Relaxed point defects in Al2ZnGeN4 (Pmn21)

Each is one defect in a periodic cell, named by the atoms that it adds and removes. Nearby atoms may have rearranged, and its site needn't be the most stable one. Unless it was free, the lattice is the bulk crystal's, which may come from another functional.

One N vacancy (Al32Ge16N63Zn16, net moment 1 μB), relaxed in r2SCAN:
127
Lattice="-6.3179 0 10.1942 0 0 20.3885 12.6358 10.8059 -10.1942" pbc="T T T"
Al 7.9 7.22 -5.086
Ge 9.482 9.88 -5.083
N 7.801 7.249 -3.195
N 9.482 9.774 -3.219
Ge 6.318 6.344 -2.542
Al 7.898 9.011 -2.541
N 6.318 6.437 -0.674
N 8.004 8.965 -0.653
Al 1.586 1.779 -0.007
Ge 3.158 4.471 0.003
Al 4.734 7.198 0.003
Al 7.902 7.198 0.003
Zn 6.318 9.894 0.003
Ge 9.484 9.867 0.012
N 1.494 1.782 1.881
N 3.13 4.364 1.868
N 4.838 7.232 1.892
N 7.798 7.232 1.892
N 9.478 9.77 1.877
N 6.318 9.922 2.059
Al 1.557 3.549 2.508
Ge 0 0.904 2.551
Zn 3.137 6.315 2.551
Ge 6.318 6.335 2.559
Al 4.735 8.996 2.552
Al 7.901 8.996 2.552
N 0 1.028 4.413
N 1.658 3.574 4.398
N 6.318 6.435 4.426
N 4.635 8.963 4.444
N 8.001 8.963 4.444
N 3.156 6.271 4.609
Al -1.573 1.805 5.086
Al 1.573 1.805 5.086
Zn 0 4.543 5.089
Ge 3.146 4.479 5.09
Al 4.738 7.199 5.107
Al 7.898 7.199 5.107
Zn 6.318 9.899 5.099
Ge 9.472 9.88 5.111
N -1.473 1.847 6.976
N 1.473 1.847 6.976
N 3.154 4.365 6.959
N 4.848 7.236 7
N 7.788 7.236 7
N 9.472 9.774 6.975
N 0 4.549 7.15
N 6.318 9.948 7.153
Zn -3.152 0.904 7.642
Ge 0 0.935 7.648
Al -1.573 3.608 7.644
Al 1.573 3.608 7.644
Zn 3.159 6.305 7.649
Ge 6.318 6.322 7.679
Al 4.744 9.005 7.651
Al 7.892 9.005 7.651
N 0 1.037 9.514
N -1.683 3.564 9.533
N 1.683 3.564 9.533
N 4.642 8.96 9.536
N 7.994 8.96 9.536
N 6.318 6.395 9.559
N -3.151 0.853 9.696
N 3.162 6.26 9.704
Al -1.581 1.798 10.193
Al 1.581 1.798 10.193
Zn 0 4.503 10.194
Ge 3.16 4.471 10.197
Al 4.739 7.2 10.217
Al 7.897 7.2 10.217
Zn 6.318 9.904 10.201
Ge 9.47 9.867 10.206
N -1.479 1.846 12.081
N 1.479 1.846 12.081
N 3.188 4.364 12.063
N 4.834 7.275 12.091
N 7.802 7.275 12.091
N 9.475 9.77 12.071
N 0 4.541 12.252
N 6.318 9.963 12.256
Zn -3.142 0.884 12.75
Al -1.587 3.608 12.742
Al 1.587 3.608 12.742
Zn 3.181 6.315 12.745
Ge 0 0.945 12.752
Ge 6.318 6.283 12.75
Al 4.747 9.016 12.754
Al 7.889 9.016 12.754
N 0 1.048 14.618
N -1.692 3.568 14.629
N 1.692 3.568 14.629
N 4.633 8.984 14.642
N 8.003 8.984 14.642
N 6.318 6.481 14.657
N -3.163 0.868 14.803
N 3.162 6.271 14.804
Al -1.585 1.805 15.293
Al 1.585 1.805 15.293
Zn 0 4.501 15.292
Ge 3.172 4.479 15.284
Al 4.736 7.22 15.302
Zn 6.318 9.912 15.296
N -1.478 1.84 17.182
N 1.478 1.84 17.182
N 3.164 4.365 17.153
N 4.834 7.249 17.194
N 0 4.537 17.351
N 6.318 9.946 17.353
Zn -3.166 0.904 17.836
Ge 0 0.932 17.845
Al -1.578 3.603 17.836
Al 1.578 3.603 17.836
Zn 3.159 6.305 17.843
Al 4.738 9.011 17.848
N 0 1.027 19.71
N -1.683 3.554 19.734
N 1.683 3.554 19.734
N 4.631 8.965 19.735
N -3.167 0.853 19.89
N 3.156 6.26 19.898
Al -1.586 1.779 20.381
Zn 0 4.439 20.467
N -1.494 1.782 22.269
Zn -3.176 0.884 22.944
Al -1.557 3.549 22.897
N -1.658 3.574 24.787
N -3.155 0.868 24.997
